Relaxed point defects in KAlSe2 (I4/mcm)

Each is one defect in a periodic cell, named by the atoms that it adds and removes. Nearby atoms may have rearranged, and its site needn't be the most stable one. Unless it was free, the lattice is the bulk crystal's, which may come from another functional.

Al in place of one Se atom (Al13K12Se23, charge +1), relaxed in r2SCAN:
48
Lattice="4.0395 4.0395 9.6399 -4.0395 -4.0395 9.6399 8.079 -8.079 0" pbc="T T T"
K 4.052 -4.018 1.599
K 0.026 0.011 1.599
Se 5.306 -6.817 3.098
Se 2.786 -1.255 3.198
K 3.993 -4.077 4.806
K -0.04 -0.05 4.805
Al 4.039 -0.003 4.835
Al 8.03 -4.089 5.02
Se 5.297 -9.448 6.173
Se 2.669 -6.815 6.169
Se 1.283 -2.762 6.395
Se 5.328 -1.266 6.441
Se 2.777 1.29 6.438
Se 6.735 -5.383 6.548
Al 4.07 -8.043 7.585
Al 0.03 -4.016 8.024
K 3.985 -3.895 7.976
K 0.142 -0.056 7.977
Al 4.078 0.039 8.035
Al 8.046 -4.074 8.082
Se 3.082 -9.037 9.636
Al 5.021 -7.08 9.641
Se 9.339 -5.371 9.637
Se 1.337 -5.288 9.637
Se 6.755 -2.774 9.637
Se -1.238 -2.709 9.637
Se 2.801 -1.236 9.638
Se 5.351 1.311 9.636
Al 8.046 -4.074 11.191
Al 4.078 0.039 11.239
Al 0.03 -4.016 11.251
K 3.986 -3.894 11.298
K 0.14 -0.056 11.298
Al 4.067 -8.052 11.691
Se 6.734 -5.383 12.727
Se 5.328 -1.267 12.834
Se 2.776 1.289 12.835
Se 1.284 -2.762 12.876
Se 5.299 -9.455 13.102
Se 2.666 -6.818 13.103
Al 8.032 -4.085 14.251
Al 4.038 -0.004 14.438
K 3.991 -4.08 14.467
K -0.039 -0.049 14.468
Se 2.785 -1.255 16.079
Se 5.304 -6.819 16.171
K 4.055 -4.018 17.673
K 0.024 0.015 17.675
